Relaxed surfaces of Li3CdO4 (R3m)

Miller indices refer to the conventional cell with roughly a = 3.2 Å, c = 51.9 Å. A slab's termination, or an adsorbate's site, needn't be the most stable one. Unless it was free, the lattice is the bulk crystal's, which may come from another functional.

A (0001) slab (2 Cd, 6 Li and 8 O atoms), relaxed in r2SCAN+rVV10 with the first 6 atoms held:
16
Lattice="3.2135 0 0 -1.6067 2.7829 0 0 0 30.4117" pbc="T T F"
Li 0 0 11.546
O 1.607 0.928 12.493
Cd 0 1.855 14.04
O 0 0 15.262
Cd 1.607 0.928 16.866
O 0 1.855 18.126
O 0 0.28 7.34
Li 1.607 1.225 7.349
O 1.607 2.703 8.758
Li 0 1.763 9.472
O 1.607 0.918 10.97
Li 0 0.015 18.789
Li 0 1.761 20.439
O 1.607 2.671 20.697
O 0 0.527 22.067
Li 1.607 1.454 22.285

A (0001) slab (2 Cd, 6 Li and 8 O atoms), relaxed in r2SCAN+rVV10 with the first 7 atoms held:
16
Lattice="3.2135 0 0 -1.6067 2.7829 0 0 0 29.9519" pbc="T T F"
Li 0 0 11.466
O 0 1.855 12.443
Li 1.607 0.928 13.322
O 0 0 14.677
Li 0 1.855 15.269
O 0 0 16.216
Cd 1.607 0.928 17.762
O 0 0 7.227
Li 0 1.855 7.343
O 0 0 8.683
Li 1.607 0.928 9.51
O 0 1.855 10.916
O 0 1.855 19.096
Cd 0 0 20.559
O 1.607 0.928 22.005
Li 0 1.855 22.596

A (01-18) slab (8 Cd, 24 Li and 32 O atoms), relaxed in r2SCAN+rVV10 with the first 28 atoms held:
64
Lattice="3.2135 0 0 0 18.9289 0 0 0 24.4949" pbc="T T F"
O 0 2.078 10.387
O 1.607 13.957 10.407
O 0 16.855 10.634
Li 1.607 0.443 10.698
Cd 0 12.434 10.767
O 0 3.486 10.987
O 1.607 5.905 11.009
O 1.607 10.595 10.991
O 0 18.224 11.218
Cd 0 9.107 11.366
O 1.607 7.32 11.613
Li 1.607 16.846 11.638
Li 0 6.085 12.095
Li 1.607 3.931 12.185
Li 0 1.859 12.31
Li 1.607 14.07 12.472
O 1.607 0.987 12.947
O 0 12.866 12.967
O 1.607 15.764 13.194
Cd 1.607 11.343 13.327
Li 0 18.281 13.259
O 1.607 2.395 13.547
O 0 4.814 13.569
O 0 9.504 13.551
O 1.607 17.133 13.778
Cd 1.607 8.016 13.926
O 0 6.229 14.173
Li 0 15.755 14.199
Li 0 4.045 7.499
Li 1.607 16.077 7.594
O 1.607 3.029 7.913
O 0 15.035 7.899
O 1.607 17.94 8.05
Cd 1.607 13.487 8.13
Li 0 1.59 8.404
O 0 11.79 8.386
O 1.607 4.452 8.49
O 0 7.188 8.63
O 1.607 0.284 8.702
Cd 1.607 10.306 8.691
O 0 8.603 9.094
Li 0 17.889 9.052
Li 1.607 7.301 9.497
Li 0 5.244 9.675
Li 1.607 3.069 9.853
Li 0 15.055 9.901
Li 1.607 0.818 14.802
Li 0 3.007 14.81
Li 1.607 5.105 14.861
Li 0 12.952 15.045
O 0 18.744 15.437
O 1.607 11.742 15.539
Li 1.607 17.425 15.712
O 0 14.66 15.825
Cd 0 10.283 15.898
O 0 1.206 15.994
O 1.607 3.604 16.053
O 1.607 8.644 16.181
O 0 16.111 16.21
Li 1.607 15.047 16.593
Li 1.607 1.937 16.752
Cd 0 7.199 16.757
Li 0 4.469 16.859
O 1.607 5.758 16.95

A (01-15) slab (8 Cd, 24 Li and 32 O atoms), relaxed in r2SCAN+rVV10 with the first 26 atoms held:
64
Lattice="3.2135 0 0 1.6067 18.0206 0 0 0 27.0121" pbc="T T F"
Li 1.607 1.182 11.174
O 1.607 16.702 11.468
O 3.213 13.801 11.655
Li 3.213 6.965 11.755
O 3.213 0.119 11.851
Li 1.607 4.845 12.15
Cd 1.607 12.345 12.227
Li 3.213 16.835 12.463
Li 3.213 2.813 12.568
O 3.213 10.556 12.711
O 1.607 2.04 13.322
Cd 1.607 9.136 13.293
O 3.213 5.916 13.395
O 1.607 3.518 13.716
Li 3.213 14.206 13.683
O 3.213 7.403 13.791
Li 3.213 0.466 13.863
O 3.213 15.985 14.157
O 1.607 13.084 14.344
Li 1.607 6.249 14.444
O 3.213 17.424 14.54
Li 3.213 4.129 14.839
Cd 3.213 11.628 14.917
Li 1.607 16.119 15.153
Li 1.607 2.096 15.258
O 1.607 9.84 15.4
Li 3.213 4.245 7.59
O 1.607 3.373 8.074
O 1.607 4.857 8.495
Li 3.213 15.497 8.582
Li 3.213 1.869 8.758
O 3.213 17.397 8.756
O 1.607 14.492 9.018
O 1.607 0.749 9.217
Cd 3.213 13.007 9.473
Li 3.213 5.68 9.661
Li 1.607 17.474 9.747
Li 1.607 3.574 9.981
O 1.607 11.316 9.982
Cd 3.213 9.91 10.488
O 3.213 2.714 10.662
O 1.607 6.664 10.72
Li 1.607 14.831 10.996
O 3.213 4.187 11.076
O 1.607 8.152 11.067
O 3.213 1.325 15.989
Cd 3.213 8.438 16.043
O 1.607 5.245 16.062
O 3.213 2.8 16.346
Li 1.607 13.433 16.445
Li 3.213 17.951 16.419
O 1.607 6.709 16.543
O 1.607 15.242 16.931
Li 3.213 5.642 17.131
O 3.213 12.199 17.097
O 1.607 16.747 17.1
Li 1.607 3.53 17.272
Li 3.213 15.761 17.617
Cd 1.607 10.823 17.669
O 3.213 9.116 18.228
O 3.213 4.461 18.635
Cd 1.607 7.73 18.882
O 3.213 5.986 19.204
Li 1.607 4.909 19.524

A (0 1 -1 14) slab (10 Cd, 30 Li and 40 O atoms), relaxed in r2SCAN+rVV10 with the first 26 atoms held:
80
Lattice="3.2135 0 0 0 21.7231 0 0 0 24.9566" pbc="T T F"
Li 0 7.68 10.533
Cd 0 10.788 10.536
O 1.607 12.322 10.523
Li 0 17.014 10.551
Cd 0 14.162 10.739
O 1.607 15.727 10.748
O 1.607 3.75 11.074
O 0 6.096 11.666
O 0 18.49 11.652
Li 1.607 1.858 11.977
Li 0 3.9 12.343
Li 1.607 20.921 12.308
O 0 0.86 12.39
O 0 19.683 12.542
O 0 7.329 12.586
Li 1.607 18.244 12.626
Li 1.607 6.016 12.764
Cd 1.607 9.124 12.767
O 0 10.658 12.754
Li 1.607 15.35 12.782
Cd 1.607 12.498 12.969
O 0 14.063 12.979
O 0 2.087 13.305
O 1.607 4.432 13.897
O 1.607 16.826 13.883
Li 0 0.194 14.208
O 0 0.29 7.197
O 0 9.421 7.492
Li 1.607 4.929 7.736
O 0 4.065 8.031
Li 1.607 21.464 7.987
Li 1.607 2.318 8.185
Li 0 7.629 8.231
O 0 10.755 8.215
Cd 1.607 12.606 8.217
O 0 1.248 8.265
Li 1.607 9.646 8.284
O 0 14.075 8.276
Cd 1.607 15.824 8.447
Li 1.607 18.417 8.521
O 0 17.367 8.57
O 0 5.459 8.701
O 1.607 20.13 9.323
O 1.607 7.633 9.427
Li 0 3.457 9.86
Li 0 0.728 10.205
O 1.607 2.494 10.2
Li 1.607 5.632 10.219
O 1.607 8.919 10.265
Li 0 19.86 10.338
O 1.607 21.233 10.309
Li 0 19.36 14.519
O 1.607 20.829 14.51
O 1.607 18.089 14.63
Li 1.607 2.295 14.726
O 1.607 5.675 14.79
Li 0 16.588 14.863
O 1.607 8.91 14.978
Li 0 13.69 15.002
Cd 0 10.732 15.145
Cd 0 7.309 15.159
O 1.607 12.351 15.227
O 1.607 0.351 15.348
Li 0 4.314 15.277
O 0 2.571 16.062
O 0 15.127 16.285
Li 0 0.768 16.491
Li 1.607 20.47 16.46
Li 1.607 17.985 16.593
O 0 19.37 16.653
O 0 16.556 16.813
Li 1.607 3.252 17.057
Li 1.607 11.86 17.113
Li 1.607 15.524 17.059
O 0 4.569 17.409
O 0 7.565 17.442
O 0 10.738 17.407
O 0 20.61 17.381
Cd 1.607 9.181 17.493
Cd 1.607 5.964 17.694

A (01-15) slab (24 Cd, 72 Li and 96 O atoms), relaxed in r2SCAN+rVV10 with the first 78 atoms held:
192
Lattice="9.6404 0 0 1.6067 18.0206 0 0 0 27.0121" pbc="T T F"
Li 1.607 1.182 11.174
Li 4.82 1.182 11.174
Li 8.034 1.182 11.174
O 1.607 16.702 11.468
O 4.82 16.702 11.468
O 8.034 16.702 11.468
O 3.213 13.801 11.655
O 6.427 13.801 11.655
O 9.64 13.801 11.655
Li 3.213 6.965 11.755
Li 6.427 6.965 11.755
Li 9.64 6.965 11.755
O 3.213 0.119 11.851
O 6.427 0.119 11.851
O 9.64 0.119 11.851
Li 1.607 4.845 12.15
Li 4.82 4.845 12.15
Li 8.034 4.845 12.15
Cd 1.607 12.345 12.227
Cd 4.82 12.345 12.227
Cd 8.034 12.345 12.227
Li 3.213 16.835 12.463
Li 6.427 16.835 12.463
Li 9.64 16.835 12.463
Li 3.213 2.813 12.568
Li 6.427 2.813 12.568
Li 9.64 2.813 12.568
O 3.213 10.556 12.711
O 6.427 10.556 12.711
O 9.64 10.556 12.711
O 1.607 2.04 13.322
O 4.82 2.04 13.322
O 8.034 2.04 13.322
Cd 1.607 9.136 13.293
Cd 4.82 9.136 13.293
Cd 8.034 9.136 13.293
O 3.213 5.916 13.395
O 6.427 5.916 13.395
O 9.64 5.916 13.395
O 1.607 3.518 13.716
O 4.82 3.518 13.716
O 8.034 3.518 13.716
Li 3.213 14.206 13.683
Li 6.427 14.206 13.683
Li 9.64 14.206 13.683
O 3.213 7.403 13.791
O 6.427 7.403 13.791
O 9.64 7.403 13.791
Li 3.213 0.466 13.863
Li 6.427 0.466 13.863
Li 9.64 0.466 13.863
O 3.213 15.985 14.157
O 6.427 15.985 14.157
O 9.64 15.985 14.157
O 1.607 13.084 14.344
O 4.82 13.084 14.344
O 8.034 13.084 14.344
Li 1.607 6.249 14.444
Li 4.82 6.249 14.444
Li 8.034 6.249 14.444
O 3.213 17.424 14.54
O 6.427 17.424 14.54
O 9.64 17.424 14.54
Li 3.213 4.129 14.839
Li 6.427 4.129 14.839
Li 9.64 4.129 14.839
Cd 3.213 11.628 14.917
Cd 6.427 11.628 14.917
Cd 9.64 11.628 14.917
Li 1.607 16.119 15.153
Li 4.82 16.119 15.153
Li 8.034 16.119 15.153
Li 1.607 2.096 15.258
Li 4.82 2.096 15.258
Li 8.034 2.096 15.258
O 1.607 9.84 15.4
O 4.82 9.84 15.4
O 8.034 9.84 15.4
Li 3.209 4.24 7.587
Li 6.422 4.24 7.588
Li 9.636 4.24 7.588
O 1.602 3.365 8.073
O 4.815 3.365 8.073
O 8.029 3.365 8.073
O 1.602 4.851 8.489
O 4.815 4.851 8.489
O 8.029 4.851 8.489
Li 3.213 15.487 8.577
Li 6.427 15.487 8.577
Li 9.64 15.487 8.577
Li 3.231 1.875 8.759
Li 6.445 1.875 8.759
Li 9.658 1.875 8.759
O 3.199 17.391 8.758
O 6.413 17.391 8.757
O 9.626 17.391 8.756
O 1.607 14.488 9.018
O 4.82 14.489 9.018
O 8.034 14.488 9.018
O 1.621 0.742 9.216
O 4.835 0.742 9.215
O 8.048 0.741 9.215
Cd 3.213 13.002 9.475
Cd 6.426 13.002 9.475
Cd 9.64 13.001 9.474
Li 3.215 5.683 9.659
Li 6.428 5.682 9.659
Li 9.641 5.682 9.659
Li 1.592 17.469 9.745
Li 4.807 17.469 9.745
Li 8.02 17.47 9.745
Li 1.608 3.577 9.98
Li 4.822 3.576 9.981
Li 8.035 3.576 9.981
O 1.607 11.315 9.982
O 4.82 11.316 9.983
O 8.034 11.316 9.983
Cd 3.213 9.906 10.49
Cd 6.427 9.907 10.491
Cd 9.64 9.906 10.49
O 3.214 2.71 10.658
O 6.428 2.709 10.657
O 9.642 2.71 10.658
O 1.607 6.664 10.713
O 4.82 6.665 10.711
O 8.035 6.665 10.711
Li 1.605 14.825 10.993
Li 4.819 14.825 10.993
Li 8.032 14.826 10.993
O 3.213 4.183 11.069
O 6.427 4.183 11.068
O 9.642 4.183 11.069
O 1.607 8.151 11.061
O 4.819 8.153 11.058
O 8.035 8.153 11.058
O 6.424 1.2 15.888
O 9.645 1.3 15.977
O 3.207 1.354 16.022
O 8.062 5.294 16.048
O 1.644 5.25 16.095
O 4.856 5.302 16.057
Cd 3.238 8.423 16.06
Cd 6.423 8.422 16.093
Cd 9.627 8.424 16.054
O 6.44 2.671 16.172
O 9.597 2.776 16.333
O 3.199 2.834 16.392
Li 4.849 13.46 16.415
Li 7.968 13.464 16.398
Li 3.221 17.982 16.433
Li 6.422 17.959 16.418
Li 9.646 17.957 16.409
O 8.036 6.741 16.542
Li 1.623 13.413 16.476
O 1.635 6.706 16.555
O 4.838 6.738 16.584
O 1.606 15.236 16.927
O 8.037 15.243 16.934
O 4.819 15.264 16.919
O 6.424 12.336 17.037
Li 3.307 5.578 17.124
O 3.2 12.219 17.092
O 9.667 12.159 17.117
O 1.606 16.738 17.088
O 8.034 16.742 17.084
O 4.822 16.763 17.094
Li 6.454 5.537 17.225
Li 9.601 5.623 17.183
Li 1.471 3.527 17.282
Li 7.826 3.367 17.447
Li 5.2 3.331 17.477
Cd 4.835 10.903 17.644
Cd 8.001 10.898 17.648
Li 3.213 15.77 17.619
Li 6.426 15.76 17.629
Li 9.643 15.765 17.626
Cd 1.628 10.787 17.677
O 3.215 9.143 18.224
O 6.423 9.376 18.157
O 9.644 9.047 18.268
O 6.502 4.168 18.486
O 9.758 4.53 18.727
Cd 1.608 7.669 18.807
O 3.365 5.117 18.961
Cd 4.844 7.899 19.043
Cd 7.989 7.872 18.97
O 9.665 5.983 19.208
Li 7.818 5.04 19.421
Li 5.305 5.103 19.492
Li 1.657 5.025 19.741
O 3.136 6.387 19.748
O 6.452 6.683 19.678
